Relaxed structures: Al0.6875Ga0.3125N/Al0.1875Ga0.8125N on GaN(0001)

Each layer is strained to the substrate's lattice, and an alloy is one quasirandom cell.

A superlattice of the two layers (Al23Ga25N48), relaxed in r2SCAN:
96
Lattice="6.364 0 0 -3.182 5.5114 0 0 0 30.3927" pbc="T T T"
N 3.221 3.649 0.607
N 1.59 0.918 0.677
N 4.774 0.962 0.666
N -0.037 3.649 0.663
Al 0.004 1.836 1.241
Al 3.178 1.842 1.228
Al -1.596 4.589 1.231
Ga 1.597 4.585 1.225
N 0.035 1.857 3.136
N 3.145 1.861 3.124
N -1.594 4.591 3.14
N 1.592 4.551 3.179
Al 1.592 0.917 3.72
Ga 4.769 0.924 3.734
Al -0.007 3.674 3.73
Al 3.187 3.672 3.731
N 1.594 0.917 5.622
N -0.003 3.676 5.63
N 3.184 3.672 5.625
N 4.77 0.919 5.688
Al 0.006 1.839 6.2
Al 3.175 1.842 6.212
Al -1.594 4.593 6.199
Al 1.593 4.584 6.21
N 0.005 1.838 8.085
N 3.176 1.878 8.106
N -1.627 4.575 8.095
N 1.626 4.57 8.111
Ga 1.591 0.915 8.731
Ga 4.773 0.921 8.72
Ga -0.005 3.675 8.723
Al 3.186 3.674 8.72
N 3.222 3.656 10.625
N 1.591 0.916 10.699
N 4.774 0.96 10.684
N -0.038 3.655 10.683
Al 3.179 1.844 11.24
Ga 1.597 4.589 11.249
Al 0.004 1.837 11.254
Al -1.596 4.592 11.255
N 0.036 1.857 13.147
N 3.145 1.861 13.135
N -1.594 4.595 13.164
N 1.593 4.555 13.202
Al 1.593 0.923 13.739
Al -0.006 3.671 13.742
Al 3.188 3.669 13.744
Ga 4.77 0.93 13.754
N 1.595 0.959 15.648
N -0.003 3.635 15.636
N 3.186 3.631 15.632
N 4.771 0.96 15.711
Al 0.007 1.839 16.25
Al 3.176 1.842 16.263
Ga -1.593 4.593 16.257
Ga 1.594 4.584 16.261
N 0.004 1.839 18.145
N 3.179 1.88 18.167
N -1.626 4.573 18.219
N 1.627 4.57 18.221
Ga 1.592 0.924 18.803
Ga 4.773 0.925 18.794
Ga 0 3.669 18.812
Al 3.183 3.668 18.81
N 3.183 3.672 20.715
N 1.591 0.92 20.763
N 4.774 0.921 20.758
N 0 3.672 20.771
Ga -0.001 1.835 21.395
Ga 3.183 1.842 21.384
Ga -1.597 4.591 21.384
Ga 1.597 4.592 21.382
N 3.183 1.837 23.345
N -0.001 1.835 23.355
N -1.593 4.595 23.352
N 1.593 4.596 23.351
Ga 1.593 0.922 23.986
Ga 4.771 0.921 23.989
Ga 0.001 3.674 23.978
Ga 3.181 3.672 23.98
N 0.001 3.636 25.944
N 3.181 3.633 25.938
N 1.594 0.959 25.96
N 4.77 0.958 25.964
Al 0.001 1.834 26.534
Al 3.181 1.837 26.545
Ga -1.594 4.593 26.546
Ga 1.593 4.592 26.554
N 0.002 1.834 28.43
N 3.18 1.877 28.451
N -1.627 4.574 28.505
N 1.626 4.573 28.519
Ga 1.591 0.923 29.096
Ga 4.772 0.928 29.093
Ga -0.005 3.666 29.098
Al 3.186 3.665 29.097

A superlattice of the two layers (Al22Ga26N48), relaxed in r2SCAN:
96
Lattice="6.364 0 0 -3.182 5.5114 0 0 0 30.3927" pbc="T T T"
N 0.036 1.856 0.67
N 3.146 1.859 0.66
N 1.593 4.549 0.656
N -1.593 4.591 0.677
Al 1.593 0.915 1.239
Ga 4.771 0.914 1.242
Al 0 3.676 1.238
Al 3.182 3.674 1.24
N 1.594 0.917 3.136
N 0.001 3.677 3.138
N 3.181 3.674 3.134
N 4.77 0.916 3.196
Al 0.006 1.839 3.706
Al 3.176 1.842 3.719
Al -1.594 4.592 3.706
Al 1.594 4.585 3.724
N 0.005 1.837 5.591
N 3.177 1.878 5.612
N -1.627 4.575 5.601
N 1.626 4.57 5.621
Ga 1.591 0.915 6.237
Ga 4.773 0.922 6.227
Ga -0.006 3.674 6.228
Al 3.187 3.673 6.224
N 3.223 3.654 8.126
N 1.591 0.916 8.204
N 4.774 0.959 8.19
N -0.038 3.654 8.184
Al 3.179 1.844 8.746
Ga 1.598 4.586 8.747
Al 0.004 1.838 8.758
Al -1.596 4.59 8.754
N 3.146 1.862 10.64
N 0.036 1.859 10.651
N -1.594 4.591 10.659
N 1.593 4.551 10.697
Al 1.593 0.918 11.235
Ga 4.77 0.925 11.248
Al -0.006 3.674 11.244
Al 3.188 3.672 11.246
N 1.594 0.917 13.135
N -0.003 3.676 13.141
N 3.185 3.673 13.137
N 4.77 0.92 13.199
Al 0.006 1.84 13.711
Al 3.176 1.843 13.723
Al -1.594 4.592 13.711
Al 1.594 4.584 13.716
N 0.004 1.84 15.595
N 3.178 1.88 15.615
N -1.626 4.573 15.608
N 1.626 4.569 15.611
Ga 1.592 0.917 16.233
Ga 4.773 0.918 16.223
Ga -0.001 3.677 16.231
Al 3.182 3.676 16.227
N 3.183 3.677 18.134
N 1.591 0.919 18.188
N 4.773 0.919 18.183
N -0.001 3.676 18.191
Ga -0.001 1.837 18.812
Ga 3.183 1.845 18.801
Ga -1.598 4.592 18.808
Ga 1.597 4.592 18.806
N -0.001 1.836 20.772
N 3.182 1.839 20.762
N -1.594 4.596 20.774
N 1.593 4.596 20.772
Ga 1.593 0.924 21.406
Ga 4.771 0.923 21.407
Ga 0 3.675 21.398
Ga 3.181 3.672 21.4
N 1.593 0.959 23.382
N 4.77 0.959 23.382
N 0 3.637 23.362
N 3.181 3.633 23.357
Al -0.001 1.835 23.954
Al 3.182 1.838 23.966
Ga -1.594 4.592 23.966
Ga 1.593 4.593 23.968
N -0.001 1.836 25.85
N 3.182 1.878 25.871
N -1.627 4.572 25.925
N 1.626 4.573 25.929
Ga 1.591 0.923 26.506
Ga 4.772 0.925 26.51
Ga -0.002 3.668 26.514
Al 3.183 3.667 26.512
N 3.184 3.671 28.414
N 1.591 0.918 28.465
N 4.773 0.92 28.474
N -0.002 3.671 28.471
Ga 0.003 1.837 29.101
Ga 3.179 1.844 29.09
Ga -1.598 4.589 29.092
Ga 1.598 4.585 29.082
